Relaxed structures from a DFT study of Hf(NMe2)4 adsorbed on a free monolayer of MoS2, with one top S in 16 missing

They can include metastable forms and reference structures, such as a clean host or a free molecule. Learned potentials proposed many of the starting structures, and made any amorphous part.

A slab (C8H24HfMo16N4S31), relaxed in r2SCAN+rVV10 with the first atom held:
84
Lattice="12.6927 0 0 -6.3464 10.9922 0 0 0 27" pbc="T T F"
S 1.587 0.916 5.052
S 11.073 0.921 5.048
S 6.334 9.182 5.002
S 4.746 0.938 5.098
S 7.911 0.938 5.098
S -0.015 3.681 5.075
S 3.168 3.68 5.091
S 6.33 3.684 5.101
S 9.492 3.682 5.088
S -1.607 6.436 5.078
S 1.573 6.432 5.078
S 4.766 6.428 5.054
S 7.895 6.43 5.055
S -3.195 9.204 5.057
S -0.017 9.192 5.092
S 3.162 9.201 5.05
Mo -0.015 1.818 6.605
Mo 3.15 1.843 6.643
Mo 9.506 1.844 6.64
Mo -1.608 4.598 6.631
Mo 1.576 4.597 6.634
Mo 4.75 4.612 6.647
Mo 7.911 4.612 6.646
Mo -3.217 7.367 6.612
Mo -0.016 7.352 6.633
Mo 3.184 7.364 6.61
Mo 6.327 7.406 6.569
Mo -4.82 10.07 6.575
Mo -1.613 10.099 6.649
Mo 1.583 10.097 6.644
Mo 4.788 10.067 6.563
Mo 6.329 1.854 6.656
S 1.53 0.866 8.169
S 4.729 0.939 8.204
S 7.926 0.932 8.207
S 11.129 0.867 8.154
S -0.018 3.658 8.164
S 3.154 3.683 8.201
S 6.33 3.696 8.21
S 9.508 3.686 8.197
S -1.622 6.443 8.175
S 1.589 6.442 8.175
S 4.782 6.511 8.167
S 7.876 6.509 8.165
S -3.272 9.182 8.172
S -0.012 9.172 8.195
S 3.245 9.177 8.165
H 6.857 8.933 9.712
H 6.135 10.472 10.189
H 5.945 0.014 10.498
H 1.049 4.316 10.638
C 6.641 9.584 10.574
H -0.759 2.503 10.728
H -1.658 9.815 10.851
H -3.863 8.076 11.046
H 5.518 2.412 11.096
H 5.93 9.037 11.215
C -1.14 10.69 11.25
N -4.852 9.936 11.286
H 2.616 3.951 11.36
N 1.208 2.404 11.53
C 1.541 3.809 11.481
N 4.276 0.756 11.555
C -0.224 2.192 11.637
H -0.455 1.129 11.795
C -4.204 8.761 11.839
Hf 2.284 0.72 11.931
C 4.957 1.976 11.938
H -0.567 10.38 12.14
H 4.242 2.732 12.283
H 1.225 4.328 12.399
H -3.326 9.035 12.434
H -0.657 2.747 12.483
H 7.811 8.197 12.498
H 5.667 1.804 12.761
N 2.304 0.614 13.974
H -2.203 10.598 14.099
H 0.483 1.627 14.249
C -3.019 10.933 14.744
C 1.251 1.112 14.83
H -3.415 10.052 15.274
H 0.758 0.301 15.39
H 3.76 0.606 15.507
H 1.637 1.827 15.573

A slab (C8H24HfMo16N4S31), relaxed in r2SCAN+rVV10 with the first atom held:
84
Lattice="12.6927 0 0 -6.3464 10.9922 0 0 0 27" pbc="T T F"
S 1.587 0.916 5.052
S 11.077 0.917 5.048
S 4.767 6.424 5.05
S 7.898 6.425 5.047
S 3.163 9.197 5.05
S 6.331 9.177 4.998
S 4.746 0.934 5.1
S 7.916 0.934 5.098
S -0.014 3.677 5.077
S 3.166 3.673 5.091
S 6.329 3.675 5.093
S 9.499 3.673 5.084
S -1.602 6.431 5.077
S 1.573 6.429 5.078
S -3.197 9.2 5.054
S -0.016 9.186 5.09
Mo -0.015 1.816 6.609
Mo 3.151 1.836 6.647
Mo 9.512 1.837 6.642
Mo -1.605 4.594 6.631
Mo 1.575 4.594 6.634
Mo 4.752 4.607 6.64
Mo 7.912 4.604 6.633
Mo -0.015 7.35 6.634
Mo -3.215 7.359 6.607
Mo 3.186 7.359 6.607
Mo 6.333 7.397 6.566
Mo -4.828 10.069 6.569
Mo -1.613 10.092 6.643
Mo 1.583 10.093 6.642
Mo 4.794 10.07 6.562
Mo 6.332 1.849 6.655
S 1.519 0.858 8.17
S 4.739 0.925 8.205
S 7.93 0.927 8.206
S 11.14 0.857 8.165
S -0.016 3.656 8.177
S 3.155 3.687 8.194
S 6.334 3.693 8.203
S 9.505 3.687 8.187
S -1.621 6.439 8.174
S 1.592 6.439 8.174
S 4.787 6.504 8.161
S 7.881 6.492 8.156
S -3.275 9.175 8.161
S -0.014 9.173 8.198
S 3.243 9.175 8.157
H 6.818 8.626 9.655
H 5.354 9.436 10.215
H 9.7 2.001 10.441
H 3.254 2.086 10.42
C 6.226 8.868 10.551
H 5.872 7.909 10.965
H 3.09 0.443 11.053
H -1.631 2.937 11.065
H 1.508 3.802 11.099
H 3.104 10.64 11.076
H -3.869 8.607 11.195
C 2.969 1.499 11.305
C 10.317 2.185 11.333
N 6.995 9.622 11.508
N 1.612 1.774 11.71
N 10.947 0.97 11.787
C 1.393 3.177 11.997
C -4.565 8.87 12.006
C 3.633 10.903 12.006
H 3.693 1.752 12.097
H 9.653 2.615 12.099
Hf 0.161 0.464 12.254
H 0.378 3.343 12.38
H 4.121 9.989 12.369
H 7.813 7.931 12.486
H -4.007 9.449 12.748
H 9.22 0.194 12.75
H 2.094 3.553 12.757
N 0.332 0.348 14.29
H 2.416 0.624 14.254
H 10.984 0.077 14.706
C 1.609 0.428 14.966
C 11.944 0.128 15.224
H -4.498 10.488 15.5
H 1.623 1.239 15.711
H 5.728 10.182 15.785
H 11.877 0.939 15.965

A slab (C8H24HfMo16N4S31), relaxed in r2SCAN+rVV10 with the first atom held:
84
Lattice="12.6927 0 0 -6.3464 10.9922 0 0 0 27" pbc="T T F"
S 1.587 0.916 5.052
S 6.33 9.18 5.009
S 4.749 0.938 5.103
S 7.915 0.936 5.109
S 11.075 0.916 5.061
S -0.014 3.675 5.078
S 3.17 3.677 5.095
S 6.33 3.678 5.109
S 9.493 3.673 5.097
S -1.602 6.429 5.08
S 1.575 6.433 5.081
S 4.768 6.425 5.062
S 7.895 6.424 5.058
S -3.196 9.198 5.054
S -0.012 9.187 5.094
S 3.165 9.201 5.061
Mo -0.013 1.815 6.614
Mo 3.149 1.839 6.647
Mo -1.605 4.593 6.635
Mo 1.577 4.595 6.634
Mo -0.015 7.349 6.638
Mo -3.213 7.359 6.611
Mo 3.184 7.362 6.616
Mo 6.335 7.403 6.576
Mo -4.82 10.066 6.572
Mo -1.612 10.093 6.643
Mo 4.791 10.067 6.579
Mo 6.331 1.85 6.666
Mo 9.511 1.838 6.654
Mo 4.75 4.607 6.654
Mo 7.91 4.609 6.651
Mo 1.582 10.095 6.652
S 1.527 0.863 8.175
S 4.729 0.923 8.203
S 7.928 0.927 8.218
S 11.141 0.862 8.175
S -0.008 3.659 8.17
S 3.148 3.682 8.205
S 6.33 3.694 8.218
S 9.507 3.686 8.201
S -1.619 6.436 8.179
S 1.59 6.438 8.178
S 4.785 6.508 8.171
S 7.881 6.508 8.171
S -3.267 9.172 8.162
S -0.018 9.173 8.203
S 3.238 9.174 8.171
H 5.813 9.401 9.78
H -5.171 9.542 10.197
H -1.381 4.185 10.492
C 6.514 9.55 10.617
H 4.884 2.025 10.718
H -2.157 10.577 10.743
H 10.909 2.509 10.884
H 0.933 5.004 10.985
H 4.139 10.736 11.134
H 3.746 3.223 11.332
C -1.263 3.396 11.25
H 6.412 8.675 11.28
N 6.251 10.784 11.314
N 3.083 1.236 11.497
C 4.141 2.22 11.504
N 0.128 3.113 11.505
C -2.738 10.881 11.626
H -3.549 10.149 11.741
C 0.866 4.314 11.84
Hf 1.081 1.363 11.884
C 4.925 10.78 11.904
H 1.89 4.072 12.149
H -1.779 3.752 12.158
H 11.099 0.695 12.495
H 4.681 2.223 12.464
H -2.08 10.78 12.503
H 4.783 9.922 12.577
H 0.398 4.857 12.674
N 0.994 1.383 13.93
H -0.727 2.578 14.062
H 2.711 0.197 14.197
C -0.051 2.012 14.706
C 1.923 0.675 14.783
H -0.65 1.275 15.263
H 0.366 2.712 15.447
H -4.925 10.883 15.373
H 2.41 1.354 15.5

A slab (C8H24HfMo16N4S31), relaxed in r2SCAN+rVV10 with the first atom held:
84
Lattice="12.6927 0 0 -6.3464 10.9922 0 0 0 27" pbc="T T F"
S 1.587 0.916 5.052
S 4.764 6.426 5.045
S 3.163 9.199 5.048
S 6.33 9.178 4.998
S 4.744 0.933 5.106
S 7.909 0.936 5.099
S 11.073 0.916 5.051
S -0.017 3.677 5.074
S 3.163 3.672 5.086
S 6.332 3.674 5.098
S 9.49 3.676 5.088
S -1.607 6.432 5.075
S 1.568 6.43 5.074
S 7.894 6.426 5.052
S -3.195 9.198 5.052
S -0.021 9.189 5.091
Mo -0.018 1.817 6.606
Mo 3.148 1.838 6.648
Mo 9.505 1.84 6.642
Mo -1.609 4.593 6.628
Mo 1.573 4.594 6.63
Mo 4.75 4.606 6.634
Mo 7.908 4.608 6.644
Mo -3.219 7.361 6.609
Mo -0.018 7.35 6.633
Mo 3.181 7.36 6.604
Mo 6.326 7.401 6.565
Mo -4.823 10.066 6.565
Mo -1.618 10.093 6.649
Mo 1.583 10.094 6.64
Mo 4.79 10.062 6.566
Mo 6.327 1.848 6.662
S 1.519 0.855 8.166
S 4.729 0.927 8.215
S 7.926 0.926 8.208
S 11.13 0.863 8.158
S -0.019 3.659 8.17
S 3.158 3.691 8.188
S 6.327 3.696 8.206
S 9.506 3.684 8.196
S -1.624 6.435 8.17
S 1.588 6.439 8.172
S 4.777 6.496 8.155
S 7.874 6.508 8.163
S -3.284 9.176 8.167
S -0.011 9.175 8.193
S 3.241 9.172 8.16
H 5.955 8.509 9.71
H 5.994 10.195 10.224
H 1.737 2.733 10.408
H -1.375 8.316 10.418
C 5.924 9.167 10.59
H 3.236 2.027 11.022
H -2.9 7.656 11.019
H -0.422 1.747 11.054
H 4.931 9.036 11.052
H -0.764 10.695 11.089
H 6.993 6.778 11.218
C 2.211 2.29 11.297
C -2.047 8.285 11.287
N 6.996 8.873 11.51
N -2.486 9.604 11.669
N 1.483 1.133 11.752
C 0.082 1.433 11.981
C 6.911 7.523 12.025
C -1.382 10.49 11.975
H 2.25 3.08 12.063
H -1.49 7.789 12.098
Hf -4.343 10.22 12.217
H 4.598 0.464 12.344
H 12.239 0.551 12.358
H 5.957 7.342 12.543
H -0.05 2.237 12.72
H 7.716 7.326 12.74
H -0.725 10.072 12.752
H -3.076 8.355 14.216
N -4.322 10.046 14.255
H 0.811 0.716 14.671
C -3.626 8.973 14.931
C -5.023 10.896 15.19
H -4.318 8.317 15.481
H -2.897 9.358 15.66
H -5.776 10.337 15.766
H 2.012 0.359 15.918
